Relaxed point defects in BaSiO3 (P212121)

Each is one defect in a periodic cell, named by the atoms that it adds and removes. Nearby atoms may have rearranged, and its site needn't be the most stable one. Unless it was free, the lattice is the bulk crystal's, which may come from another functional.

Al in place of one Si atom (AlBa32O96Si31, charge -1), relaxed in r2SCAN:
160
Lattice="9.1779 11.235 0 9.1779 -11.235 0 9.1779 0 -12.4751" pbc="T T T"
O 15.241 -7.188 -11.923
O 19.809 -7.183 -11.925
O 10.653 -1.572 -11.938
O 15.239 -1.56 -11.918
O 19.822 -1.586 -11.918
O 24.413 -1.571 -11.923
O 15.175 4.023 -11.899
O 19.837 3.97 -11.8
Si 16.859 -7.293 -11.557
Si 12.271 -1.666 -11.552
Si 12.253 3.943 -11.553
Si 16.826 3.953 -11.572
Si 16.859 -1.672 -11.544
Si 21.444 -1.681 -11.545
Si 21.447 3.921 -11.498
Si 16.856 9.554 -11.549
O 17.167 -8.839 -11.273
O 21.751 -3.227 -11.254
O 12.556 2.397 -11.263
O 12.587 -3.202 -11.235
O 17.156 -3.218 -11.24
O 17.132 2.408 -11.238
O 21.819 2.386 -11.197
O 17.158 8.015 -11.234
Ba 14.802 -4.567 -10.693
Ba 19.402 -4.559 -10.683
Ba 23.999 1.046 -10.69
Ba 10.225 1.05 -10.694
Ba 14.827 1.08 -10.71
Ba 19.411 1.128 -10.734
Ba 19.409 6.619 -10.745
Ba 14.822 6.662 -10.691
O 17.172 -6.24 -10.393
O 12.569 -0.598 -10.396
O 17.176 -0.608 -10.392
O 21.752 -0.625 -10.385
O 12.558 4.998 -10.39
O 17.109 5.007 -10.389
O 21.814 5 -10.363
O 17.168 10.62 -10.395
O 14.957 -9.055 -8.305
O 10.357 -3.446 -8.318
O 14.946 -3.439 -8.308
O 19.545 -3.421 -8.307
O 10.361 2.185 -8.309
O 14.943 2.176 -8.305
O 19.536 2.175 -8.308
O 14.947 7.798 -8.305
Ba 17.301 3.852 -8.053
Ba 12.719 -7.386 -8.02
Ba 17.302 -7.373 -8.004
Ba 8.134 -1.778 -8.033
Ba 12.711 -1.769 -8.035
Ba 17.307 -1.752 -8.022
Ba 21.891 -1.753 -8.014
Ba 12.711 3.86 -8.007
O 10.365 5.211 -7.462
O 14.954 -6.039 -7.421
O 10.365 -0.419 -7.435
O 14.957 -0.428 -7.435
O 19.543 -0.424 -7.407
O 14.956 5.197 -7.426
O 19.542 5.19 -7.418
O 14.959 10.811 -7.436
Si 10.667 -4.494 -7.152
Si 15.264 -10.114 -7.147
Si 15.258 -4.491 -7.143
Si 19.85 -4.484 -7.149
Si 10.671 1.128 -7.148
Si 15.26 1.118 -7.148
Si 19.846 1.127 -7.142
Si 15.26 6.744 -7.143
O 12.29 -4.38 -6.776
O 16.88 -4.382 -6.78
O 7.708 1.225 -6.778
O 12.293 1.231 -6.78
O 16.882 1.236 -6.777
O 21.468 1.237 -6.769
O 12.294 6.856 -6.775
O 16.88 6.855 -6.77
O 14.589 -9.668 -5.689
O 9.998 -4.041 -5.691
O 14.584 -4.038 -5.687
O 19.174 -4.037 -5.694
O 9.998 1.579 -5.693
O 14.59 1.556 -5.687
O 19.173 1.583 -5.686
O 14.588 7.194 -5.686
Si 12.969 -9.549 -5.315
Si 8.379 -3.93 -5.315
Si 12.961 -3.929 -5.32
Si 17.552 -3.923 -5.323
Si 8.376 1.687 -5.322
Si 12.969 1.683 -5.324
Si 17.55 1.692 -5.319
Si 12.966 7.306 -5.316
O 17.248 -2.369 -5.07
O 8.058 3.234 -5.055
O 12.679 3.236 -5.06
O 12.67 -8.001 -5.032
O 8.076 -2.383 -5.032
O 12.658 -2.382 -5.035
O 17.242 3.239 -5.037
O 12.666 8.856 -5.042
Ba 10.42 -6.666 -4.465
Ba 19.593 -1.049 -4.474
Ba 15.017 -6.648 -4.434
Ba 15.015 -1.05 -4.433
Ba 5.837 -1.036 -4.437
Ba 10.419 -1.031 -4.441
Ba 10.422 4.555 -4.427
Ba 14.999 4.58 -4.444
O 12.651 -4.981 -4.154
O 17.235 -4.964 -4.153
O 8.067 0.639 -4.155
O 12.65 0.637 -4.156
O 17.243 0.641 -4.152
O 12.658 6.255 -4.151
O 12.655 -10.599 -4.149
O 8.069 -4.98 -4.147
O 10.312 3.363 -2.182
O 10.279 -7.786 -2.078
O 5.714 -2.164 -2.065
O 10.284 -2.182 -2.069
O 14.86 -2.188 -2.067
O 5.66 3.443 -2.071
O 14.858 3.45 -2.067
O 10.289 9.123 -2.104
Ba 7.912 -3.855 -1.758
Ba 12.529 -3.855 -1.764
Ba 3.346 1.759 -1.766
Ba 7.981 1.838 -1.78
Ba 12.468 1.804 -1.779
Ba 17.09 1.769 -1.772
Ba 12.471 7.382 -1.758
Ba 7.99 7.303 -1.713
O 5.669 -5.194 -1.181
O 10.272 -5.188 -1.196
O 14.846 -5.197 -1.173
O 5.699 0.437 -1.191
O 10.273 0.412 -1.173
O 14.869 0.417 -1.198
O 10.259 -10.779 -1.148
O 10.311 6.179 -1.098
Si 9.969 -6.735 -0.912
Si 5.396 -1.11 -0.905
Si 9.972 -1.135 -0.899
Si 14.559 -1.128 -0.908
Si 5.367 4.488 -0.893
Al 10.01 4.488 -0.908
Si 14.541 4.493 -0.893
Si 9.97 10.132 -0.908
O 8.347 -6.843 -0.544
O 12.912 -6.849 -0.541
O 8.352 -1.254 -0.534
O 3.773 -1.222 -0.533
O 12.939 -1.239 -0.528
O 17.53 -1.247 -0.533
O 8.265 4.39 -0.547
O 12.93 4.365 -0.501

Be in place of one Si atom (Ba16BeO48Si15, charge -2), loosely relaxed in r2SCAN:
80
Lattice="9.1779 -5.6175 0 -9.1779 -5.6175 0 0 0 -12.4751" pbc="T T T"
O 1.472 -1.621 -11.955
O -3.145 -7.217 -11.916
O 1.477 -7.243 -11.87
O 6.1 -7.225 -11.928
Si -1.481 -7.253 -11.597
Si 3.068 -7.294 -11.562
Si -1.463 -1.699 -11.55
Si -6.099 -7.316 -11.544
O -1.192 -8.815 -11.295
O 3.472 -8.838 -11.297
O -1.18 -3.217 -11.121
O 3.39 -3.217 -11.14
Ba 1.081 -10.052 -10.824
Ba 1.039 -4.725 -10.812
Ba 5.678 -4.547 -10.765
Ba -3.547 -4.57 -10.725
O 3.454 -6.26 -10.379
O -5.811 -6.21 -10.421
O 8.032 -6.196 -10.447
O -1.255 -6.258 -10.346
O -3.411 -9.095 -8.329
O 1.156 -9.094 -8.348
O 1.202 -3.457 -8.328
O -3.422 -3.448 -8.319
Ba -5.658 -7.451 -8.111
Ba -1.01 -1.818 -8.123
Ba -1.058 -7.384 -8.035
Ba 3.544 -7.358 -8.028
O 1.175 -6.065 -7.518
O -7.961 -6.056 -7.389
O -3.451 -6.053 -7.425
O 5.83 -6.072 -7.425
Si 1.49 -10.11 -7.162
Si -3.126 -4.506 -7.16
Si 1.487 -4.535 -7.181
Si 6.096 -4.515 -7.159
O -1.472 -9.969 -6.775
O 3.108 -4.46 -6.783
O -1.499 -4.428 -6.798
O -6.075 -4.312 -6.783
O 0.816 -9.645 -5.709
O 0.804 -4.091 -5.727
O 5.404 -4.072 -5.709
O -3.783 -4.038 -5.7
Si -0.812 -3.926 -5.362
Si -0.796 -9.526 -5.316
Si -5.402 -3.901 -5.314
Si 3.782 -3.936 -5.349
O -1.085 -2.357 -5.18
O 3.478 -2.372 -5.168
O -1.11 -7.984 -5.016
O 3.499 -7.977 -4.983
Ba -3.378 -6.649 -4.461
Ba 1.247 -1.039 -4.463
Ba 5.888 -6.652 -4.404
Ba 1.24 -6.607 -4.221
O -5.721 -4.978 -4.174
O 8.086 -4.972 -4.161
O -1.154 -4.921 -4.159
O 3.48 -4.928 -4.136
O 1.094 -7.803 -2.068
O -3.455 -7.715 -2.112
O -3.5 -2.16 -2.088
O 1.152 -2.177 -2.133
Ba -1.127 -9.26 -1.788
Ba -5.938 -3.722 -1.792
Ba 3.291 -3.966 -1.687
Ba -1.128 -4.099 -1.637
O -8.104 -5.228 -1.182
O 5.763 -5.19 -1.151
O -3.563 -5.167 -1.104
O 1.171 -5.181 -1.146
Si -3.808 -6.738 -0.894
Be 0.821 -6.73 -0.903
Si 5.424 -6.738 -0.899
Si 0.805 -1.172 -0.938
O -0.797 -1.383 -0.56
O -5.423 -6.954 -0.541
O 3.808 -6.805 -0.513
O -0.848 -6.738 -0.52

Be in place of one Si atom (Ba16BeO48Si15), loosely relaxed in r2SCAN:
80
Lattice="9.1779 -5.6175 0 -9.1779 -5.6175 0 0 0 -12.4751" pbc="T T T"
O -3.145 -7.25 -11.947
O 6.103 -7.241 -11.907
O 1.466 -1.375 -11.936
O 1.484 -7.035 -11.831
Si -6.125 -7.325 -11.57
Si -1.504 -7.28 -11.58
Si 3.074 -7.286 -11.557
Si -1.446 -1.702 -11.556
O 3.341 -8.87 -11.357
O -1.159 -8.841 -11.346
O -1.108 -3.255 -11.324
O 3.239 -3.286 -11.327
Ba -3.568 -4.564 -10.708
Ba 5.624 -4.549 -10.709
Ba 1.036 -10.148 -10.609
Ba 0.997 -4.697 -10.48
O -5.72 -6.313 -10.394
O 3.52 -6.302 -10.361
O 8.009 -6.269 -10.379
O -1.299 -6.279 -10.337
O -3.412 -9.071 -8.337
O 1.167 -9.006 -8.267
O -3.438 -3.449 -8.342
O 1.208 -3.293 -8.252
Ba -1.088 -7.357 -7.986
Ba -5.651 -7.315 -7.973
Ba 3.557 -7.341 -7.985
Ba -1.041 -1.682 -7.963
O 1.177 -5.922 -7.634
O -7.984 -5.986 -7.4
O -3.398 -6.017 -7.344
O 5.775 -6.021 -7.334
Si 1.493 -4.423 -7.157
Si 1.489 -10.06 -7.103
Si -3.104 -4.453 -7.141
Si 6.073 -4.459 -7.129
O -1.48 -9.949 -6.764
O 3.106 -4.376 -6.755
O -6.068 -4.313 -6.751
O -1.481 -4.301 -6.798
O 0.802 -4.098 -5.684
O -3.763 -3.956 -5.694
O 5.403 -3.939 -5.699
O 0.808 -9.622 -5.647
Si -0.819 -9.512 -5.296
Si -5.378 -3.886 -5.296
Si -0.813 -3.891 -5.323
Si 3.784 -3.896 -5.307
O -1.122 -7.965 -5.012
O 3.49 -7.967 -4.976
O 3.433 -2.359 -5.024
O -1.054 -2.332 -5.05
Ba 1.236 -6.649 -4.538
Ba -3.381 -6.644 -4.424
Ba 5.849 -6.65 -4.399
Ba 1.251 -0.992 -4.307
O 3.527 -4.968 -4.152
O -1.181 -4.937 -4.173
O -5.667 -4.961 -4.148
O 8.029 -4.946 -4.139
O -3.516 -7.898 -2.084
O 1.251 -7.532 -2.045
O 1.303 -6.008 -1.952
O -3.448 -2.276 -2.034
O 1.074 -2.452 -1.935
Ba -1.26 -9.446 -1.752
Ba -5.81 -3.858 -1.762
Ba -1.25 -4.043 -1.716
Ba 3.358 -4.03 -1.725
O -8.079 -5.37 -1.602
O -3.541 -5.283 -1.255
O 5.764 -5.272 -1.232
Si 0.789 -1.199 -0.965
Si -3.825 -6.83 -0.928
Si 5.434 -6.808 -0.889
Be 0.702 -6.86 -0.677
O -5.439 -6.939 -0.563
O 3.815 -6.84 -0.52
O -0.83 -6.718 -0.491
O -0.818 -1.191 -0.541

Be in place of one Si atom (Ba16BeO48Si15, charge +2), loosely relaxed in r2SCAN:
80
Lattice="9.1779 -5.6175 0 -9.1779 -5.6175 0 0 0 -12.4751" pbc="T T T"
O -3.145 -7.269 -11.931
O 6.068 -7.233 -11.926
O 1.47 -1.328 -11.944
O 1.464 -7.082 -11.813
Si -6.119 -7.287 -11.596
Si -1.51 -7.306 -11.572
Si -1.481 -1.679 -11.576
Si 3.06 -7.304 -11.546
O 3.242 -3.257 -11.414
O -1.117 -3.233 -11.39
O 3.333 -8.871 -11.267
O -1.171 -8.845 -11.238
Ba -3.544 -4.569 -10.681
Ba 5.591 -4.529 -10.705
Ba 1.015 -10.203 -10.514
Ba 1.009 -4.624 -10.527
O -5.71 -6.32 -10.387
O 3.492 -6.273 -10.389
O 7.971 -6.285 -10.367
O -1.259 -6.236 -10.398
O -3.409 -9.043 -8.338
O -3.41 -3.436 -8.32
O 1.183 -3.309 -8.287
O 1.204 -8.955 -8.217
Ba 3.565 -7.36 -8
Ba -5.637 -7.286 -7.959
Ba -1.069 -7.342 -8.011
Ba -1.071 -1.683 -7.948
O -8.003 -5.962 -7.506
O 1.212 -5.921 -7.539
O -3.369 -6.012 -7.362
O 5.754 -5.993 -7.331
Si 1.507 -4.391 -7.156
Si 1.5 -10.067 -7.101
Si -3.076 -4.453 -7.128
Si 6.073 -4.434 -7.132
O -1.477 -9.945 -6.782
O -1.458 -4.299 -6.772
O 3.119 -4.271 -6.772
O -6.055 -4.393 -6.741
O -3.748 -3.981 -5.68
O 0.828 -4.029 -5.681
O 5.41 -3.905 -5.698
O 0.815 -9.683 -5.636
Si -0.815 -9.534 -5.309
Si -5.366 -3.922 -5.301
Si -0.788 -3.905 -5.301
Si 3.794 -3.893 -5.3
O -1.084 -7.978 -5.033
O 3.479 -7.997 -5.033
O -1.076 -2.371 -4.945
O 3.448 -2.39 -4.867
Ba 1.261 -6.669 -4.656
Ba -3.33 -6.661 -4.424
Ba 5.819 -6.664 -4.432
Ba 1.241 -0.993 -4.296
O -1.102 -4.993 -4.168
O 3.523 -5.023 -4.199
O 7.997 -4.957 -4.152
O -5.646 -4.97 -4.126
O -3.528 -7.898 -2.066
O -3.478 -2.253 -2.051
O 1.267 -7.523 -2.04
O 1.315 -6.104 -1.944
O 1.047 -2.433 -1.91
Ba -1.313 -3.897 -1.801
Ba 3.385 -3.896 -1.83
Ba -1.317 -9.548 -1.744
Ba -5.765 -3.969 -1.713
O -8.084 -5.351 -1.635
O -3.459 -5.28 -1.238
O 5.663 -5.258 -1.213
Si 0.773 -1.161 -0.962
Si -3.793 -6.816 -0.913
Si 5.37 -6.807 -0.897
Be 0.681 -6.932 -0.623
O -5.421 -6.841 -0.571
O -0.834 -6.871 -0.532
O 3.755 -6.92 -0.539
O -0.838 -1.116 -0.54

Be in place of one Si atom (Ba16BeO48Si15, charge -1, atomic moments summing to 0.8 μB), loosely relaxed in r2SCAN:
80
Lattice="9.1779 -5.6175 0 -9.1779 -5.6175 0 0 0 -12.4751" pbc="T T T"
O -3.143 -7.281 -11.925
O 6.109 -7.261 -11.912
O 1.482 -7.033 -11.872
O 1.474 -1.405 -11.94
Si -6.114 -7.316 -11.558
Si -1.49 -7.275 -11.575
Si 3.061 -7.27 -11.577
Si -1.443 -1.702 -11.552
O 3.357 -8.851 -11.369
O -1.148 -8.832 -11.304
O -1.099 -3.244 -11.26
O 3.256 -3.263 -11.243
Ba -3.562 -4.545 -10.751
Ba 5.644 -4.545 -10.753
Ba 1.057 -10.112 -10.675
Ba 1.009 -4.737 -10.505
O -5.727 -6.27 -10.406
O 3.509 -6.298 -10.366
O 8.008 -6.245 -10.393
O -1.303 -6.272 -10.326
O -3.445 -3.447 -8.353
O -3.42 -9.089 -8.341
O 1.162 -9.008 -8.289
O 1.215 -3.298 -8.227
Ba -5.648 -7.352 -8.008
Ba -1.086 -7.349 -7.973
Ba 3.546 -7.328 -7.984
Ba -1.035 -1.706 -7.99
O 1.174 -5.93 -7.742
O -7.964 -5.985 -7.448
O -3.431 -6.017 -7.356
O 5.787 -6.037 -7.347
Si -3.124 -4.456 -7.155
Si 1.488 -4.467 -7.169
Si 1.49 -10.061 -7.127
Si 6.076 -4.475 -7.135
O -1.482 -9.948 -6.771
O -6.073 -4.289 -6.757
O -1.497 -4.336 -6.814
O 3.1 -4.445 -6.75
O 0.806 -9.656 -5.666
O 0.785 -4.192 -5.694
O 5.395 -3.96 -5.708
O -3.774 -3.942 -5.708
Si -0.812 -9.515 -5.304
Si -5.388 -3.886 -5.293
Si -0.822 -3.919 -5.343
Si 3.776 -3.919 -5.313
O 3.407 -2.379 -5.076
O -1.021 -2.344 -5.118
O -1.102 -7.965 -5.023
O 3.474 -7.979 -4.925
Ba -3.385 -6.659 -4.456
Ba 5.877 -6.662 -4.401
Ba 1.231 -6.625 -4.283
Ba 1.245 -0.987 -4.302
O -5.662 -4.988 -4.167
O -1.227 -4.925 -4.172
O 3.538 -4.966 -4.132
O 8.031 -4.948 -4.147
O -3.464 -7.809 -2.103
O -3.458 -2.225 -2.058
O 1.103 -7.88 -1.988
O 1.088 -2.421 -1.968
Ba -1.208 -9.38 -1.757
O 1.179 -5.589 -1.774
Ba -5.828 -3.807 -1.778
Ba -1.172 -4.136 -1.67
Ba 3.344 -4.044 -1.693
O -8.069 -5.363 -1.566
O 5.788 -5.238 -1.171
O -3.549 -5.238 -1.136
Si 0.795 -1.2 -0.966
Si -3.806 -6.806 -0.901
Si 5.446 -6.783 -0.889
Be 0.743 -6.827 -0.827
O -5.423 -6.983 -0.558
O 3.823 -6.807 -0.525
O -0.841 -6.715 -0.484
O -0.807 -1.232 -0.539

Be in place of one Si atom (Ba16BeO48Si15, charge +1, atomic moments summing to 0.9 μB), loosely relaxed in r2SCAN:
80
Lattice="9.1779 -5.6175 0 -9.1779 -5.6175 0 0 0 -12.4751" pbc="T T T"
O -3.144 -7.269 -11.933
O 6.06 -7.237 -11.946
O 1.473 -1.329 -11.939
O 1.466 -7.083 -11.811
Si -6.113 -7.292 -11.594
Si -1.507 -7.305 -11.577
Si -1.492 -1.684 -11.575
Si 3.067 -7.307 -11.54
O 3.242 -3.265 -11.436
O -1.126 -3.237 -11.391
O 3.342 -8.875 -11.276
O -1.167 -8.848 -11.263
Ba -3.532 -4.578 -10.688
Ba 5.589 -4.539 -10.714
Ba 1.022 -10.197 -10.501
Ba 1.018 -4.632 -10.514
O -5.698 -6.328 -10.386
O 3.508 -6.273 -10.392
O 7.949 -6.284 -10.37
O -1.259 -6.246 -10.395
O -3.414 -9.05 -8.328
O -3.398 -3.444 -8.312
O 1.19 -3.295 -8.29
O 1.217 -8.925 -8.196
Ba -1.081 -7.377 -8.027
Ba 3.578 -7.379 -8.019
Ba -5.64 -7.284 -7.954
Ba -1.063 -1.685 -7.946
O -8.007 -5.944 -7.561
O 1.203 -5.914 -7.529
O -3.357 -6.018 -7.365
O 5.75 -6.005 -7.341
Si 1.505 -4.378 -7.16
Si 1.503 -10.066 -7.108
Si -3.071 -4.459 -7.117
Si 6.063 -4.447 -7.125
O -1.486 -9.965 -6.768
O -1.456 -4.298 -6.75
O 3.116 -4.262 -6.767
O -6.054 -4.424 -6.724
O -3.75 -3.996 -5.669
O 0.833 -4.006 -5.686
O 5.404 -3.92 -5.688
O 0.813 -9.708 -5.636
Si -0.817 -9.546 -5.301
Si -5.369 -3.932 -5.287
Si -0.78 -3.9 -5.28
Si 3.785 -3.891 -5.287
O -1.064 -7.986 -5.022
O 3.467 -8.006 -5.033
O -1.078 -2.371 -4.908
O 3.449 -2.388 -4.847
Ba 1.254 -6.644 -4.713
Ba -3.32 -6.675 -4.44
Ba 5.795 -6.659 -4.448
Ba 1.238 -0.991 -4.282
O -1.077 -4.998 -4.153
O 3.504 -5.03 -4.199
O -5.648 -4.977 -4.109
O 7.998 -4.96 -4.137
O -3.511 -7.883 -2.068
O 1.24 -7.497 -2.072
O -3.492 -2.25 -2.069
O 1.291 -6.132 -1.969
Ba 3.436 -3.839 -1.866
O 1.061 -2.407 -1.91
Ba -1.342 -3.848 -1.814
Ba -1.338 -9.57 -1.726
Ba -5.729 -3.984 -1.706
O -8.08 -5.322 -1.597
O -3.46 -5.269 -1.233
O 5.652 -5.26 -1.231
Si 0.776 -1.143 -0.953
Si -3.784 -6.806 -0.913
Si 5.355 -6.806 -0.912
Be 0.667 -6.939 -0.593
O 3.738 -6.915 -0.551
O -5.415 -6.835 -0.571
O -0.837 -6.846 -0.542
O -0.836 -1.12 -0.537

Sb in place of one Si atom (Ba16O48SbSi15, charge +1), loosely relaxed in r2SCAN:
80
Lattice="9.1779 -5.6175 0 -9.1779 -5.6175 0 0 0 -12.4751" pbc="T T T"
O 5.962 -7.106 -11.988
O -3.082 -7.251 -11.915
O 1.465 -1.559 -11.931
Si -6.082 -7.294 -11.584
O 1.5 -7.274 -11.619
Si -1.598 -1.641 -11.585
Si -1.461 -7.336 -11.538
Si 3.181 -7.344 -11.381
O -1.278 -3.195 -11.365
O 3.389 -3.23 -11.354
O -1.154 -8.855 -11.158
O 3.494 -8.876 -11.111
Ba 5.609 -4.509 -10.692
Ba 1.031 -4.422 -10.659
Ba 1.046 -10.258 -10.582
Ba -3.489 -4.637 -10.606
O -1.126 -6.202 -10.466
O -5.763 -6.274 -10.396
O 7.888 -6.253 -10.382
O 3.522 -6.219 -10.317
O -3.406 -9.042 -8.32
O 1.246 -8.973 -8.252
O -3.378 -3.398 -8.263
O 1.137 -3.353 -8.313
Ba -1.013 -7.38 -8.07
Ba 3.569 -7.391 -7.975
Ba -5.615 -7.317 -8.025
Ba -1.123 -1.707 -7.997
O -8.031 -5.997 -7.609
O -3.33 -6.024 -7.548
O 1.226 -5.948 -7.424
O 5.717 -6.007 -7.339
Si 1.501 -10.119 -7.166
Si -3.061 -4.497 -7.144
Si 6.057 -4.456 -7.132
Si 1.485 -4.39 -7.146
O -1.488 -10.017 -6.795
O -6.059 -4.53 -6.766
O 3.097 -4.188 -6.774
O -1.457 -4.359 -6.731
O 0.813 -9.75 -5.697
O -3.764 -4.165 -5.675
O 0.819 -3.953 -5.68
O 5.398 -3.934 -5.687
Si -0.807 -9.569 -5.344
Si -5.385 -4.012 -5.328
Si -0.794 -3.955 -5.261
Si 3.78 -3.921 -5.286
O 3.505 -8.064 -5.156
O -1.071 -8.006 -5.119
O -1.158 -2.452 -4.841
Ba 1.274 -6.727 -4.717
O 3.476 -2.446 -4.735
Ba -3.288 -6.71 -4.469
Ba 5.775 -6.669 -4.461
Ba 1.206 -1.064 -4.489
O 3.479 -5.096 -4.239
O 8.025 -4.969 -4.157
O -1.025 -5.074 -4.136
O -5.71 -5.014 -4.126
O 1.313 -7.949 -2.329
O -3.453 -7.798 -2.063
O 5.523 -7.834 -2.078
O 1.068 -2.023 -2.082
Ba 3.355 -3.625 -1.978
Ba -1.312 -3.695 -1.879
Ba -1.354 -9.606 -1.758
Ba -5.748 -4.062 -1.715
O 5.488 -5.21 -1.33
O -3.366 -5.215 -1.157
O 1.157 -4.924 -1.121
Si 5.223 -6.739 -0.955
O -8.115 -5.086 -1.044
Sb 1.049 -6.765 -0.934
Si -3.726 -6.748 -0.886
Si 0.758 -1.032 -0.867
O -0.827 -7.007 -0.593
O 3.586 -6.909 -0.495
O -5.367 -6.789 -0.538
O -0.878 -1.14 -0.535

Sb in place of one Si atom (Ba16O48SbSi15, charge -1), loosely relaxed in r2SCAN:
80
Lattice="9.1779 -5.6175 0 -9.1779 -5.6175 0 0 0 -12.4751" pbc="T T T"
O 6.096 -7.319 -11.931
O -3.085 -7.166 -11.939
O 1.477 -1.469 -11.89
Si -6.093 -7.323 -11.552
Si -1.434 -7.257 -11.612
O -1.171 -8.834 -11.459
Si -1.473 -1.703 -11.519
O 1.508 -7.493 -11.447
O 3.315 -3.281 -11.367
Si 3.129 -7.441 -11.296
O -1.083 -3.205 -11.115
O 3.579 -8.927 -10.888
Ba 5.631 -4.531 -10.794
Ba 1.066 -10.083 -10.68
Ba -3.433 -4.612 -10.675
O 7.947 -6.188 -10.41
Ba 1.096 -4.736 -10.432
O -5.704 -6.351 -10.343
O -1.18 -6.313 -10.338
O 3.562 -6.243 -10.303
O -3.381 -9.076 -8.372
O -3.441 -3.425 -8.329
O 1.148 -9.028 -8.231
O 1.211 -3.282 -8.227
Ba -1.076 -1.718 -8.056
Ba -1.05 -7.374 -7.991
Ba 3.562 -7.407 -7.989
Ba -5.634 -7.334 -7.971
O 1.2 -5.919 -7.647
O -8.019 -6.034 -7.411
O -3.384 -6.025 -7.422
O 5.753 -6.018 -7.329
Si -3.107 -4.467 -7.168
Si 6.076 -4.459 -7.156
Si 1.465 -10.112 -7.104
Si 1.489 -4.426 -7.145
O -1.478 -4.306 -6.87
O -1.481 -9.98 -6.769
O -6.085 -4.417 -6.753
O 3.096 -4.342 -6.736
O 0.768 -4.136 -5.683
O -3.78 -4.023 -5.715
O 5.404 -3.875 -5.748
O 0.797 -9.696 -5.635
Si -0.856 -3.93 -5.37
Si -0.83 -9.557 -5.293
Si -5.394 -3.936 -5.314
Si 3.806 -3.935 -5.292
O 3.472 -8.009 -5.059
O -1.081 -2.371 -5.065
O -1.121 -8.008 -5.018
O 3.413 -2.446 -4.853
Ba 1.22 -6.671 -4.48
Ba -3.38 -6.677 -4.449
Ba 5.814 -6.675 -4.445
Ba 1.203 -1.048 -4.436
O -1.356 -4.967 -4.279
O 3.629 -5.071 -4.192
O -5.688 -4.989 -4.146
O 8.01 -4.984 -4.13
O 0.915 -5.08 -2.481
O 1.206 -7.893 -2.094
O -3.491 -7.793 -2.068
O -3.561 -2.184 -2.085
O 1.139 -2.093 -2.048
Ba -1.304 -3.823 -1.896
Ba 3.298 -3.75 -1.921
Ba -1.207 -9.373 -1.741
Ba -5.862 -3.908 -1.73
O -3.491 -5.188 -1.222
O -8.142 -5.142 -1.155
O 5.552 -5.258 -1.092
Sb 1.144 -6.325 -0.988
Si -3.782 -6.729 -0.904
Si 0.785 -1.078 -0.869
Si 5.318 -6.828 -0.845
O -5.403 -6.826 -0.519
O -0.825 -6.614 -0.543
O -0.824 -1.284 -0.519
O 3.743 -7.121 -0.368

Sb in place of one Si atom (Ba16O48SbSi15, charge -3), loosely relaxed in r2SCAN:
80
Lattice="9.1779 -5.6175 0 -9.1779 -5.6175 0 0 0 -12.4751" pbc="T T T"
O 3.913 -6.259 -12.458
O -2.983 -1.935 -12.39
O -3.082 -7.229 -12.012
O 1.533 -1.671 -11.864
O 3.554 -8.792 -11.689
Si -1.434 -7.153 -11.725
Si -1.499 -1.71 -11.69
Si -6.059 -7.235 -11.418
O -1.073 -8.643 -11.241
Si 3.556 -7.265 -11.135
Ba 1.225 -9.82 -10.854
Ba 5.725 -4.472 -10.879
O 7.897 -6.003 -10.817
Ba -3.533 -4.4 -10.771
O -1.231 -3.027 -10.816
O 3.487 -3.047 -10.792
O -1.239 -6.062 -10.566
Ba 1.021 -4.572 -10.594
O 2.174 -6.955 -10.366
O -5.796 -6.021 -10.401
O 4.769 -6.918 -10.11
O 5.724 -3.606 -8.404
Ba -1.209 -1.755 -8.375
O 1.146 -9.095 -8.31
Ba -1.033 -7.465 -8.266
O -3.519 -3.531 -8.298
O 1.13 -3.293 -8.209
Ba -5.652 -7.414 -8.122
Ba 3.447 -7.314 -7.949
O -8.088 -6.11 -7.52
O 0.973 -5.93 -7.458
O -3.254 -6.116 -7.446
Si 1.445 -10.204 -7.206
O 5.762 -6.135 -7.225
Si 6.056 -4.567 -7.169
Si -3.095 -4.545 -7.152
Si 1.374 -4.42 -7.112
O -1.493 -10.047 -6.885
O -6.108 -4.531 -6.833
O 3.021 -4.471 -6.792
O -1.522 -4.168 -6.756
O 5.366 -3.977 -5.771
O 0.78 -9.765 -5.742
O -3.817 -4.224 -5.69
O 0.754 -3.956 -5.634
Si -0.842 -9.582 -5.418
Si -5.438 -4.041 -5.383
Si 3.743 -3.913 -5.398
O -1.165 -8.028 -5.264
O 3.487 -8.091 -5.193
Si -0.871 -3.956 -5.242
O 3.411 -2.355 -5.243
Ba 1.187 -6.811 -4.613
O -1.2 -2.52 -4.618
Ba 1.155 -1.106 -4.566
Ba -3.371 -6.77 -4.531
Ba 5.736 -6.642 -4.386
O -1.173 -5.177 -4.258
O 7.955 -4.99 -4.253
O -5.79 -5.073 -4.218
O 3.485 -4.908 -4.184
O 0.906 -8.361 -2.689
O 4.846 -7.64 -2.173
O 1.431 -1.985 -2.152
O -3.592 -7.833 -2.135
Ba -1.187 -9.433 -1.823
Ba -1.155 -4.126 -1.802
Ba -6.043 -3.975 -1.829
Ba 3.227 -3.926 -1.751
O 5.829 -5.281 -1.363
Sb 1.211 -6.721 -1.277
O -3.549 -5.236 -1.271
Si -3.822 -6.781 -0.952
Si 5.218 -6.702 -0.944
O -8.218 -5.234 -0.925
Si 0.898 -1.214 -0.855
O -0.884 -6.781 -0.761
O 0.999 -4.642 -0.566
O -0.668 -1.676 -0.648
O -5.396 -6.953 -0.44
